Relaxed point defects in CuCaVO4 (Cmcm)

Each is one defect in a periodic cell, named by the atoms that it adds and removes. Nearby atoms may have rearranged, and its site needn't be the most stable one. Unless it was free, the lattice is the bulk crystal's, which may come from another functional.

Ca in place of one V atom (Ca13Cu12O48V11, charge -2, atomic moments summing to 1 μB), loosely relaxed in r2SCAN:
84
Lattice="9.0906 -4.5114 0 0 9.0229 6.5659 0 -9.0229 6.5659" pbc="T T T"
O 4.659 -4.444 1.642
O 7.474 -4.322 1.644
V 6.021 -3.349 1.643
Cu 3.056 -1.713 1.641
O 4.364 0.052 1.643
O 1.568 0.22 1.641
O 0.005 -2.334 3.002
O 5.949 -2.44 3.101
O 3.118 2.088 3.095
Ca 3.037 -4.491 3.297
Ca 9.083 -4.497 3.308
Ca 6.063 -0.06 3.264
O 6.103 -6.665 3.496
O 9.082 -2.177 3.501
O 2.992 -2.149 3.493
Cu 0.039 -2.587 4.801
O 7.686 -9.198 4.92
Cu 3.009 -7.309 4.909
V 0 -5.692 4.925
V 6.081 -5.711 4.942
O 1.404 -4.683 4.91
O 4.647 -4.733 4.927
O 7.396 -4.568 4.915
Cu 6.081 -2.811 4.949
V 3.014 -1.197 4.941
V 9.089 -1.181 4.919
O 4.447 -0.217 4.946
O 7.688 -0.171 4.928
O 1.704 -0.047 4.903
Cu 3.007 1.707 4.939
V 6.077 3.315 4.908
O 1.406 4.331 4.936
O 4.644 4.294 4.921
Cu 9.075 1.943 5.047
O 9.088 -11.2 6.342
O 6.075 -6.677 6.374
O 3.029 -2.162 6.373
O -0.001 2.403 6.369
O 6.097 2.365 6.357
O 2.987 6.874 6.356
O 0.032 -2.071 6.49
Ca 3.036 4.532 6.55
Ca 6.061 -9.081 6.585
Ca 3.005 -4.564 6.591
Ca 6.072 0.015 6.556
Ca 0.017 0.058 6.56
O 5.949 -11.461 6.751
O 3.122 -6.934 6.753
O 6.05 -2.324 6.776
O 3.049 2.186 6.77
O 9.086 2.174 6.847
Cu 9.084 -10.555 8.204
O 7.472 -9.363 8.207
V 3.034 -7.852 8.207
Ca 9.054 -7.809 8.211
Cu 6.117 -6.271 8.208
O 1.577 -4.827 8.206
O 4.696 -4.361 8.206
O 7.459 -4.304 8.207
V 6.058 -3.293 8.208
Cu 2.891 -1.772 8.207
O 7.683 0.117 8.208
O 1.69 0.18 8.209
O 4.47 0.207 8.208
V 3.066 1.229 8.207
Cu -0.001 2.819 8.202
Cu 6.071 2.806 8.21
O 1.426 4.636 8.207
V 0.006 5.659 8.208
O 6.049 -2.326 9.641
O 3.05 2.187 9.646
Ca 3.004 -4.567 9.822
O 0.01 -2.061 9.921
Ca 6.071 0.012 9.86
Ca 0.012 0.067 9.858
O 6.067 -6.674 10.043
O 3.023 -2.163 10.041
O 0.002 2.412 10.038
O 7.388 -4.558 11.502
Cu 6.077 -2.806 11.47
V 3.009 -1.198 11.472
O 4.444 -0.22 11.468
O 1.702 -0.045 11.51
Ca 9.081 -4.5 13.107

Cu in place of one O atom (Ca12Cu13O47V12, charge +1), loosely relaxed in r2SCAN:
84
Lattice="9.0906 -4.5114 0 0 9.0229 6.5659 0 -9.0229 6.5659" pbc="T T T"
O 7.374 -4.42 1.605
V 6.031 -3.309 1.628
Cu 3.231 -1.786 1.598
O 4.281 0.071 1.628
O 4.601 -4.29 1.668
O 1.413 0.501 1.856
O 6.1 -2.335 3.05
O 3.126 2.291 3.056
O 0.011 -2.678 3.183
Ca 8.823 -4.979 3.255
Ca 2.966 -4.529 3.289
Ca 5.979 0.01 3.258
O 3.045 -2.173 3.441
Cu 1.081 1.97 3.359
O 6.129 -6.64 3.458
O 7.619 -0.377 4.816
O 1.479 -0.284 4.803
O 7.649 -9.198 4.946
Cu 3.067 -7.339 4.899
V 6 -5.731 4.93
O 4.573 -4.766 4.917
Cu 6.265 -2.755 4.893
V 2.959 -1.199 4.862
O 4.299 -0.064 4.88
Cu 3.206 1.782 4.913
V 6.078 3.307 4.907
O 4.67 4.34 4.917
V 9.057 -10.232 4.964
O 1.376 -4.683 4.974
O 7.359 -4.622 4.963
V 0.057 3.367 5.016
O 1.348 4.521 4.974
Cu 0.152 6.309 5.04
Cu 0.024 -2.968 5.093
O 3.004 -2.136 6.31
O 6.067 2.315 6.322
O 3.058 6.866 6.316
O 9.042 -11.149 6.413
O 6.029 -6.698 6.359
O 0.06 2.415 6.427
Ca 9.069 -4.452 6.535
Ca 6.003 -0.044 6.511
Ca 9.063 -13.448 6.596
Ca 6.015 -9.035 6.567
Ca 3.02 -4.489 6.585
Ca 3.059 4.508 6.564
O 3.007 -6.892 6.743
O 6.074 -2.376 6.748
O 6.042 -11.385 6.751
O 3.058 2.169 6.758
O 9.062 -6.794 6.862
O 0.038 6.738 6.899
Cu 2.999 -1.638 8.147
O 7.667 0.089 8.117
Cu 8.996 -10.374 8.222
O 7.636 -8.823 8.228
V 2.998 -7.774 8.203
Cu 6.064 -6.199 8.19
O 7.448 -4.371 8.21
O 1.396 -4.292 8.236
O 4.654 -4.343 8.207
V 6.062 -3.315 8.196
O 4.421 0.146 8.186
O 1.62 0.178 8.177
V 3.033 1.201 8.186
Cu 6.101 2.76 8.162
O 1.391 4.557 8.155
V 0 5.595 8.201
V 9.06 -7.776 8.277
Cu 0.036 2.788 8.277
O 6.056 -2.351 9.629
O 3.039 2.149 9.623
O 9.083 -6.869 9.74
Ca 0.001 -0.005 9.847
Ca 6.068 0.004 9.822
Ca 3.043 -4.365 9.873
O 6.069 -6.666 10.033
O 3.016 -2.05 10.011
O 9.084 -2.182 10.108
O 7.461 -4.661 11.496
Cu 6.07 -2.809 11.471
V 3.028 -1.149 11.479
O 1.608 -0.14 11.535
O 4.414 -0.088 11.472

Cu in place of one O atom (Ca12Cu13O47V12, charge -1, atomic moments summing to 1.8 μB), loosely relaxed in r2SCAN:
84
Lattice="9.0906 -4.5114 0 0 9.0229 6.5659 0 -9.0229 6.5659" pbc="T T T"
O 7.421 -4.407 1.633
V 6.043 -3.331 1.648
Cu 3 -1.584 1.621
O 4.627 -4.355 1.658
O 1.606 0.078 1.659
O 9.046 -6.967 3.107
O 6.112 -2.367 3.081
O 3.046 2.237 3.09
Ca 9.056 -4.691 3.25
Cu 1.141 2.415 3.24
Ca 2.993 -4.511 3.297
Ca 6.027 0.017 3.267
O 6.039 -6.677 3.498
O 3.018 -2.181 3.46
O 7.66 -9.158 4.926
Cu 2.991 -7.351 4.858
V 6.029 -5.707 4.928
O 4.637 -4.677 4.916
O 7.427 -4.643 4.914
Cu 6.288 -2.778 4.929
V 3.026 -1.247 4.904
O 1.612 -0.204 4.914
O 4.411 -0.187 4.908
O 7.624 -0.11 4.899
Cu 2.852 1.618 4.915
V 6.067 3.326 4.946
O 1.428 4.443 4.909
Cu 0.127 6.087 4.931
V 9.049 -10.215 4.968
Cu 9.075 -7.379 4.966
O 1.361 -4.656 4.963
O 4.699 4.407 4.97
V 9.026 -1.145 5.06
O 3.042 -2.213 6.333
O 3.049 6.86 6.336
O 8.973 -11.153 6.399
O 6.036 -6.647 6.378
O 0.093 2.332 6.443
O 6.04 2.364 6.376
Ca 9.078 -4.499 6.549
Ca 6.018 0.021 6.545
Ca 0.032 -8.988 6.589
Ca 6.016 -9.008 6.564
Ca 3.023 -4.572 6.579
Ca 2.996 4.502 6.567
O 2.915 -6.879 6.675
O 6.071 -11.372 6.794
O 9.086 -6.842 6.789
O 6.123 -2.336 6.776
O 3.034 2.13 6.759
O -0.001 6.672 6.792
V 3.046 -7.825 8.142
O 4.451 -8.933 8.209
O 7.681 -8.846 8.185
Cu 5.999 -6.198 8.224
O 7.459 -4.377 8.211
O 4.687 -4.345 8.187
O 1.465 -4.225 8.238
V 0.014 -3.287 8.225
V 6.088 -3.303 8.207
Cu 3.011 -1.676 8.154
O 1.625 0.12 8.194
O 4.424 0.147 8.208
O 7.667 0.125 8.173
V 3.015 1.18 8.19
V 9.065 1.161 8.195
Cu 6.017 2.825 8.222
O 1.375 4.631 8.211
Cu 8.577 -10.656 8.29
Cu 0.045 2.766 8.277
O 3.001 2.163 9.603
O 9.063 -6.847 9.655
O 6.079 -2.372 9.662
Ca 6.055 -0.012 9.837
Ca 9.087 -4.521 9.856
Ca 3.104 -4.396 9.886
O 3.053 -2.09 10.011
O 6.028 -6.643 10.071
O 9.074 -2.174 10.114
O 7.478 -4.674 11.508
Cu 6.089 -2.825 11.518
V 3.033 -1.187 11.481
O 1.62 -0.154 11.485
O 4.422 -0.123 11.477

Cu in place of one Ca atom (Ca11Cu13O48V12, charge -1), loosely relaxed in r2SCAN:
84
Lattice="9.0906 -4.5114 0 0 9.0229 6.5659 0 -9.0229 6.5659" pbc="T T T"
O 4.683 -4.392 1.604
O 7.488 -4.236 1.584
V 6.042 -3.277 1.608
Cu 2.83 -1.714 1.621
O 1.779 0.088 1.65
O 9.077 -6.892 3.068
O 6.03 -2.344 3.064
Ca 0.053 -0.026 3.143
O 3.012 2.162 3.09
Ca 3.064 -4.515 3.278
Ca 6.065 0.003 3.28
O 6.026 -6.655 3.456
O 2.999 -2.163 3.469
O 9.088 -2.183 3.475
O 7.711 -9.105 4.885
Cu 2.826 -7.311 4.943
Cu 9.062 -7.347 4.92
V 0.018 -5.66 4.924
V 6.086 -5.69 4.889
O 7.501 -4.674 4.854
O 1.433 -4.621 4.909
O 4.697 -4.629 4.917
Cu 6.056 -2.844 4.899
V 3.006 -1.205 4.906
V 9.068 -1.229 4.916
O 1.607 -0.167 4.906
O 4.413 -0.174 4.905
O 7.665 -0.203 4.932
Cu 2.989 1.681 4.93
V 5.978 3.282 4.923
O 4.566 4.278 4.924
O 1.355 4.354 4.918
Cu 0.113 6.253 4.888
O 6.098 -6.625 6.333
O 5.964 2.27 6.346
O 9.073 -11.058 6.359
O 9.086 -2.171 6.364
O 3.026 -2.138 6.361
O 2.999 6.81 6.369
Ca 6.123 -8.982 6.565
Ca 3.053 -4.498 6.563
Ca 9.077 -4.519 6.58
Ca 6.026 -0.079 6.569
Ca 2.985 4.486 6.572
Cu 8.165 3.704 6.705
O 0.054 6.576 6.742
O 6.023 -11.324 6.757
O 9.088 -6.858 6.762
O 3.009 -6.818 6.766
O 6.086 -2.428 6.766
O 2.972 2.118 6.783
O 7.723 -8.836 8.237
O 4.534 -8.735 8.187
V 3.064 -7.803 8.195
Cu 0.023 -6.313 8.199
Cu 6.073 -6.186 8.186
O 4.685 -4.383 8.234
O 1.411 -4.318 8.196
V 0.02 -3.279 8.213
V 6.088 -3.343 8.233
Cu 3.026 -1.715 8.215
O 4.397 0.138 8.216
O 7.67 0.126 8.198
V 9.082 1.149 8.216
V 2.986 1.175 8.231
Cu 0.018 2.78 8.211
Cu 5.873 2.753 8.178
O 1.386 4.611 8.242
O 7.491 -4.374 8.28
O 1.583 0.149 8.268
O 6.086 -2.357 9.648
O 0.029 -2.304 9.643
O 3.013 2.148 9.657
Ca 2.998 -4.516 9.842
Ca 6.046 0.004 9.852
O 6.07 -6.656 10.035
O 3.048 -2.172 10.06
Ca 0.002 0.04 10.055
O 0 2.365 10.068
Cu 6.176 -2.759 11.497
V 3.072 -1.218 11.515
O 4.52 -0.251 11.526
O 1.769 -0.111 11.493
O 7.33 -4.629 11.569

Cu in place of one V atom (Ca12Cu13O48V11, charge -4), loosely relaxed in r2SCAN:
84
Lattice="9.0906 -4.5114 0 0 9.0229 6.5659 0 -9.0229 6.5659" pbc="T T T"
O 4.689 -4.407 1.643
O 7.481 -4.312 1.643
V 6.059 -3.312 1.642
Cu 3.113 -1.753 1.644
O 1.593 0.209 1.643
O 0.005 -2.28 2.971
O 6.011 -2.387 3.092
O 3.076 2.128 3.091
Ca 3.049 -4.525 3.284
Ca 6.105 -0.003 3.284
Ca 0 0.076 3.3
O 6.088 -6.69 3.496
O 3.023 -2.183 3.484
O 0.015 2.38 3.483
Cu 9.083 -7.25 4.737
O 7.674 -9.259 4.87
Cu 2.985 -7.321 4.918
V 0.004 -5.755 4.91
V 6.081 -5.713 4.935
O 1.418 -4.738 4.855
O 4.656 -4.711 4.91
O 7.421 -4.582 4.908
Cu 6.116 -2.806 4.937
V 3.013 -1.213 4.931
O 4.439 -0.21 4.944
O 1.672 -0.083 4.899
Cu 2.98 1.699 4.934
V 0.007 3.27 4.94
V 6.083 3.31 4.921
O 4.659 4.315 4.939
O 7.679 -0.23 4.978
O 1.423 4.285 4.995
Cu 9.072 1.775 5.076
O 0.014 -6.652 6.365
O 6.072 -6.642 6.371
O 2.99 -2.154 6.351
O 0.004 2.279 6.37
O 6.088 2.34 6.364
O 3.024 6.843 6.369
O 9.051 -6.761 6.452
Ca 0.002 -8.961 6.553
Ca 6.1 -9.016 6.564
Ca 2.986 -4.532 6.562
Ca 0.007 -0.106 6.574
Ca 6.061 -0.015 6.562
Ca 3.052 4.5 6.566
O 6.009 -11.406 6.761
O 3.077 -6.896 6.76
O 6.069 -2.341 6.774
O 3.024 2.151 6.776
O 0.007 6.719 6.848
O 4.376 -8.923 8.209
O 7.452 -8.934 8.205
V 3.029 -7.829 8.209
Cu 9.015 -7.357 8.193
Cu 6.758 -6.476 8.217
Cu 0.024 -5.447 8.196
O 7.411 -4.392 8.208
O 1.635 -4.316 8.209
O 4.618 -4.263 8.205
V 6.038 -3.318 8.208
Cu 2.211 -2.069 8.211
Cu 9.076 -1.838 8.203
O 1.71 0.066 8.208
O 7.693 0.123 8.206
O 4.51 0.252 8.207
V 3.051 1.174 8.208
Cu 6.032 2.747 8.213
O 1.435 4.652 8.208
V 0.012 5.673 8.201
O 6.067 -2.348 9.645
O 3.021 2.149 9.642
Ca 0.007 -0.091 9.846
Ca 6.062 -0.022 9.85
O 9.051 -6.745 9.93
Ca 2.99 -4.534 9.852
O 0.002 2.286 10.039
O 6.073 -6.652 10.057
O 2.991 -2.157 10.068
O 7.422 -4.581 11.512
Cu 6.11 -2.806 11.484
V 3.016 -1.213 11.486
O 4.44 -0.208 11.467
O 1.673 -0.085 11.517

Cu in place of one V atom (Ca12Cu13O48V11, charge -3, atomic moments summing to 1 μB), loosely relaxed in r2SCAN:
84
Lattice="9.0906 -4.5114 0 0 9.0229 6.5659 0 -9.0229 6.5659" pbc="T T T"
O 4.712 -4.417 1.644
O 7.499 -4.298 1.643
V 6.073 -3.307 1.643
Cu 3.116 -1.766 1.642
O 1.627 0.193 1.642
O 0.005 -2.308 3.006
O 6.035 -2.369 3.085
O 3.076 2.14 3.086
Ca 3.051 -4.562 3.271
Ca 6.125 0.019 3.275
Ca 0.021 0.068 3.288
O 6.088 -6.677 3.492
O 3.043 -2.207 3.463
O 0.058 2.395 3.462
Cu 9.014 -7.215 4.803
O 7.716 -9.205 4.892
Cu 2.987 -7.357 4.925
V 0.029 -5.729 4.923
V 6.086 -5.691 4.919
O 1.44 -4.724 4.866
O 4.669 -4.689 4.892
O 7.431 -4.573 4.9
Cu 6.114 -2.792 4.931
V 3.046 -1.225 4.895
O 4.473 -0.214 4.924
O 1.682 -0.112 4.88
Cu 2.984 1.664 4.926
V 0.031 3.293 4.924
V 6.087 3.333 4.931
O 7.722 -0.175 4.956
Cu 8.977 1.808 5.028
O 1.447 4.29 4.984
O 4.671 4.337 4.955
O 3.006 -2.179 6.286
O 0.06 -6.63 6.385
O 6.046 -6.623 6.361
O 0.006 2.312 6.361
O 6.085 2.351 6.361
O 3.04 6.817 6.386
O 9.014 -6.745 6.54
Ca 0.035 -0.054 6.548
Ca 0.021 -8.958 6.563
Ca 6.122 -8.997 6.574
Ca 3.016 -4.516 6.564
Ca 6.083 -0.008 6.552
Ca 3.055 4.462 6.579
O 6.034 -11.39 6.769
O 3.078 -6.884 6.764
O 6.076 -2.333 6.771
O 2.987 2.078 6.786
O 0.002 6.707 6.826
O 7.554 -9.047 8.206
O 4.415 -8.897 8.209
V 3.049 -7.824 8.208
Cu 8.657 -7.483 8.199
Cu 6.432 -6.265 8.211
Cu 0.14 -5.599 8.205
O 4.67 -4.292 8.206
O 7.463 -4.343 8.207
O 1.64 -4.189 8.209
V 6.063 -3.296 8.208
Cu 1.884 -2.204 8.207
O 1.726 -0.083 8.207
O 7.71 0.126 8.206
O 4.534 0.241 8.208
V 3.039 1.088 8.208
Cu 0.001 2.709 8.204
Cu 6.024 2.757 8.21
O 1.429 4.654 8.206
V 0.017 5.686 8.202
O 6.074 -2.337 9.646
O 2.986 2.076 9.632
O 8.996 -6.738 9.859
Ca 3.019 -4.516 9.851
Ca 0.033 -0.049 9.868
Ca 6.083 -0.011 9.861
O 0.007 2.318 10.049
O 6.042 -6.628 10.059
O 3.002 -2.179 10.128
O 7.429 -4.568 11.517
Cu 6.112 -2.788 11.488
V 3.044 -1.225 11.519
O 4.471 -0.215 11.489
O 1.679 -0.115 11.533

V in place of one O atom (Ca12Cu12O47V13, charge +1, atomic moments summing to 3.6 μB), loosely relaxed in r2SCAN:
84
Lattice="9.0906 -4.5114 0 0 9.0229 6.5659 0 -9.0229 6.5659" pbc="T T T"
Ca 9.012 -4.522 0.114
V 5.958 -3.226 1.545
O 4.761 -4.515 1.681
Cu 3.177 -1.77 1.72
O 1.596 0.171 1.678
O 7.796 -3.474 1.986
V 7.899 -1.692 2.854
O 5.985 -2.08 3.017
O 3.008 2.106 3.133
O 9.07 -6.984 3.151
Ca 3.055 -4.578 3.28
Ca 0.084 -0.199 3.348
Ca 5.76 0.29 3.321
O 6.041 -6.653 3.415
O 3.035 -2.192 3.557
O 7.582 -0.593 4.554
V 9.087 -10.236 4.794
Cu 5.898 -2.807 4.815
O 7.687 -9.193 4.887
V 6.07 -5.732 4.873
O 7.528 -4.808 4.923
O 1.425 -4.72 4.916
O 4.732 -4.594 4.886
V 6.081 3.34 4.931
Cu 3.001 -7.357 4.981
Cu 9.003 -7.437 5.008
V 3.022 -1.225 4.997
O 1.645 -0.153 4.979
O 4.405 -0.207 5.032
Cu 2.606 1.786 4.977
O 1.454 4.449 4.959
O 4.699 4.39 4.98
Cu 0.252 6.209 5.038
V 0.097 3.336 5.145
O 9.039 -11.357 6.108
O 5.991 -6.703 6.304
O 6.075 2.249 6.278
O 0.001 2.147 6.382
O 3.056 6.876 6.44
Ca 3.122 -4.427 6.542
O 2.965 -2.144 6.455
Ca 6.147 -0.118 6.52
O 6.006 -11.359 6.642
Ca 6.093 -9.027 6.576
Ca 9.088 -4.649 6.631
Ca 3.079 4.529 6.604
O 6.044 -2.444 6.704
O 2.858 -6.775 6.813
O 2.942 2.186 6.818
O 8.97 -7.01 6.856
O 9.075 2.179 6.862
Cu 0.776 -5.951 7.491
O 4.354 -8.849 8.123
Cu 6.085 -6.147 8.112
O 4.482 0.234 8.144
Cu 5.818 2.718 8.108
Cu 0.033 2.844 8.115
V 2.969 -7.806 8.219
O 4.68 -4.383 8.213
O 7.472 -4.38 8.243
V 6.077 -3.334 8.174
O 7.698 0.101 8.197
V 3.021 1.178 8.219
O 1.425 4.656 8.221
V 0.002 5.657 8.244
V 9.047 -7.882 8.341
O 1.444 -4.407 8.284
Cu 2.916 -1.705 8.303
O 1.664 0.072 8.255
O 7.619 -9.023 8.407
O 6.045 -2.319 9.566
O 3.03 2.093 9.683
O 0.026 -2.387 9.755
Ca 6.021 0.014 9.839
Ca 3.09 -4.525 9.891
Ca 0.009 0.004 9.91
O 0.005 2.377 9.927
O 6.07 -6.498 9.982
O 3.036 -2.16 10.137
Cu 5.976 -2.767 11.385
O 4.405 -0.117 11.527
O 7.475 -4.665 11.56
V 3.028 -1.191 11.566
O 1.596 -0.197 11.592

V in place of one O atom (Ca12Cu12O47V13, charge +3, atomic moments summing to 1.8 μB), loosely relaxed in r2SCAN:
84
Lattice="9.0906 -4.5114 0 0 9.0229 6.5659 0 -9.0229 6.5659" pbc="T T T"
Ca 9.076 -4.555 0.077
V 5.992 -3.189 1.62
O 4.83 -4.473 1.672
Cu 3.15 -1.763 1.711
O 1.598 0.162 1.705
O 7.755 -3.521 1.904
V 7.903 -1.71 2.846
O 5.953 -2.074 3.035
O 9.054 -7.045 3.141
O 3.021 2.095 3.166
Ca 2.999 -4.582 3.281
Ca 0.056 -0.285 3.324
Ca 5.736 0.347 3.34
O 6.07 -6.624 3.397
O 3.026 -2.191 3.547
O 7.586 -0.539 4.605
V 9.069 -10.26 4.821
Cu 6.056 -2.938 4.807
O 7.665 -9.218 4.904
V 6.06 -5.702 4.853
O 7.48 -4.678 4.886
O 4.695 -4.607 4.851
V 6.099 3.36 4.932
O 1.431 4.411 4.937
Cu 9.009 -7.509 5.006
Cu 2.987 -7.359 5.011
O 1.4 -4.73 4.956
V 2.985 -1.212 4.982
O 1.597 -0.157 4.953
O 4.343 -0.145 5.014
Cu 2.814 1.724 5.015
O 4.714 4.413 5
Cu 0.268 6.193 4.985
V 0.062 3.348 5.124
O 9.016 -11.355 6.158
O 6.023 -6.657 6.292
O 6.085 2.256 6.268
O 2.943 -2.112 6.447
O 0.02 2.199 6.373
O 3.046 6.87 6.439
Ca 3.148 -4.4 6.531
Ca 6.062 -0.117 6.534
Ca 6.083 -8.985 6.576
Ca 9.077 -4.659 6.612
Ca 3.077 4.527 6.596
O 5.933 -11.4 6.702
O 6.068 -2.436 6.705
O 2.831 -6.761 6.849
O 9.083 2.141 6.821
O 2.974 2.2 6.842
O 8.96 -7.058 6.861
Cu 0.82 -5.928 7.501
O 4.356 -8.839 8.125
Cu 6.097 -6.096 8.103
Cu 9.08 -1.643 8.122
Cu 5.846 2.76 8.091
V 2.967 -7.807 8.243
O 4.694 -4.375 8.202
O 7.482 -4.362 8.233
V 6.085 -3.316 8.182
O 1.641 0.095 8.241
O 7.685 0.075 8.153
O 4.45 0.208 8.174
V 9.081 1.116 8.212
V 3.011 1.182 8.243
O 1.405 4.614 8.19
V 9.052 -7.933 8.326
O 1.449 -4.409 8.308
Cu 2.934 -1.668 8.304
O 7.609 -9.035 8.439
O 6.047 -2.332 9.597
O 0.027 -2.408 9.699
O 3.03 2.092 9.708
Ca 6.022 0.015 9.835
Ca 3.148 -4.525 9.893
O 9.084 -2.13 9.94
Ca 0.008 0.016 9.901
O 6.096 -6.452 9.97
O 3.03 -2.171 10.133
Cu 5.958 -2.809 11.434
O 4.418 -0.133 11.532
O 7.488 -4.639 11.579
V 3.04 -1.198 11.558
O 1.615 -0.194 11.565

V in place of one O atom (Ca12Cu12O47V13, charge +5), loosely relaxed in r2SCAN:
84
Lattice="9.0906 -4.5114 0 0 9.0229 6.5659 0 -9.0229 6.5659" pbc="T T T"
Ca 0.015 -0.038 0.065
V 5.93 -3.143 1.649
O 4.843 -4.468 1.69
Cu 3.157 -1.78 1.705
O 1.609 0.122 1.704
O 7.783 -3.314 2.003
V 7.796 -1.64 2.844
O 9.052 -7.082 3.147
O 5.982 -2.036 3.145
O 2.965 2.102 3.151
Ca 2.967 -4.592 3.289
Ca 0.039 -0.326 3.296
O 6.066 -6.629 3.391
Ca 5.687 0.434 3.364
O 3.05 -2.19 3.537
O 7.636 -0.667 4.499
V 9.055 -10.266 4.828
V 6.065 -5.703 4.84
O 4.699 -4.609 4.834
O 7.658 -9.222 4.921
O 7.478 -4.672 4.865
Cu 6.03 -2.952 4.856
O 1.563 -0.188 4.934
O 1.43 4.4 4.927
Cu 9.033 -7.529 5.023
Cu 2.928 -7.367 4.987
O 1.389 -4.741 4.977
V 2.976 -1.206 4.968
O 4.305 -0.102 5.01
Cu 2.737 1.716 4.989
V 0.154 3.246 5.022
V 6.105 3.39 4.953
O 4.723 4.439 5.022
Cu 0.286 6.179 5.009
O 9.01 -11.344 6.183
O 6.041 -6.638 6.294
O 6.076 2.263 6.269
O 2.971 -2.111 6.43
O 0.03 2.234 6.361
O 3.062 6.873 6.433
Ca 3.177 -4.401 6.528
Ca 6.022 -0.106 6.544
Ca 6.043 -8.949 6.552
Ca 9.06 -4.668 6.607
Ca 3.081 4.518 6.606
O 5.935 -11.392 6.725
O 6.077 -2.411 6.721
O 2.793 -6.788 6.836
O 9.079 2.143 6.829
O 2.948 2.18 6.814
O 8.99 -7.077 6.873
Cu 0.866 -5.951 7.511
O 4.364 -8.822 8.142
Cu 6.109 -6.093 8.105
O 7.681 0.056 8.129
Cu 5.827 2.747 8.092
Cu 0.016 2.87 8.115
V 2.95 -7.824 8.239
O 4.72 -4.368 8.195
O 7.491 -4.35 8.227
V 6.103 -3.303 8.198
O 1.621 0.09 8.229
O 4.423 0.182 8.178
V 9.071 1.099 8.208
V 2.988 1.17 8.227
O 1.395 4.597 8.177
O 1.507 -4.395 8.308
V 0.022 -3.436 8.326
Cu 2.985 -1.651 8.281
O 7.637 -9.137 8.442
O 6.062 -2.34 9.625
O 0.019 -2.461 9.717
O 3.006 2.085 9.689
Ca 6.033 0.011 9.83
Ca 3.202 -4.509 9.889
Ca 9.087 -4.499 9.897
O 9.08 -2.132 9.941
O 6.102 -6.408 9.98
O 3.035 -2.16 10.114
Cu 6.009 -2.796 11.467
V 3.044 -1.2 11.546
O 4.403 -0.115 11.519
O 7.49 -4.61 11.599
O 1.611 -0.207 11.554

V in place of one O atom (Ca12Cu12O47V13, charge -1, atomic moments summing to 1.6 μB), loosely relaxed in r2SCAN:
84
Lattice="9.0906 -4.5114 0 0 9.0229 6.5659 0 -9.0229 6.5659" pbc="T T T"
Ca 9.025 -4.479 0.113
V 5.977 -3.224 1.559
O 4.702 -4.482 1.659
Cu 3.121 -1.697 1.732
O 1.621 0.106 1.688
O 7.78 -3.539 1.95
V 7.916 -1.719 2.9
O 9.055 -6.945 3.123
O 5.954 -2.133 3.058
O 3.076 2.059 3.128
Ca 3.034 -4.56 3.258
Ca 5.785 0.258 3.306
O 6.079 -6.642 3.408
Ca 0.072 -0.155 3.359
O 3.018 -2.189 3.566
O 7.556 -0.501 4.58
Cu 6.243 -2.917 4.82
O 7.697 -9.198 4.879
V 0.023 -5.726 4.85
V 6.058 -5.737 4.876
O 1.441 -4.693 4.895
O 4.677 -4.673 4.869
O 7.464 -4.699 4.937
V 6.081 3.332 4.932
O 1.456 4.454 4.933
Cu 3.007 -7.363 4.978
Cu 8.975 -7.396 4.968
V 3.019 -1.221 4.998
O 1.634 -0.152 4.988
O 4.391 -0.174 5.029
Cu 2.73 1.711 4.982
O 4.685 4.367 4.971
Cu 0.119 6.144 5.024
V 0.106 3.304 5.067
O 9.087 -11.291 6.218
O 5.992 -6.714 6.3
O 6.069 2.249 6.284
O 9.01 -2.337 6.389
O 2.981 -2.14 6.449
O 3.051 6.894 6.447
Ca 3.107 -4.435 6.529
Ca 6.166 -0.136 6.493
O 6.035 -11.372 6.624
Ca 6.143 -9.061 6.587
Ca 9.084 -4.621 6.63
Ca 3.044 4.547 6.579
O 6.038 -2.464 6.709
O 8.93 -6.951 6.799
O 2.89 -6.791 6.812
O 2.936 2.188 6.822
O 9.044 2.192 6.839
Cu 0.785 -5.905 7.677
O 4.378 -8.873 8.093
Cu 6.108 -6.168 8.11
O 4.525 0.289 8.134
Cu 5.773 2.774 8.107
V 2.983 -7.835 8.206
O 4.674 -4.388 8.217
O 1.552 -4.232 8.221
V 6.067 -3.342 8.182
Cu 9.064 -1.804 8.165
O 7.697 0.1 8.191
V 3.041 1.176 8.218
V 9.077 1.163 8.223
O 1.4 4.666 8.2
V 9.027 -7.824 8.324
O 7.461 -4.396 8.254
Cu 2.751 -1.801 8.311
O 1.694 0.042 8.251
O 7.597 -9.015 8.405
O 6.037 -2.304 9.559
O 3.036 2.096 9.679
O 9.066 -6.847 9.774
Ca 6.042 0.024 9.839
Ca 3.055 -4.57 9.871
Ca 0.018 -0.019 9.916
O 6.064 -6.508 9.985
O 0.03 2.33 9.988
O 3.025 -2.183 10.154
Cu 5.978 -2.785 11.37
O 4.424 -0.128 11.513
O 7.467 -4.65 11.566
V 3.034 -1.19 11.564
O 1.616 -0.167 11.589
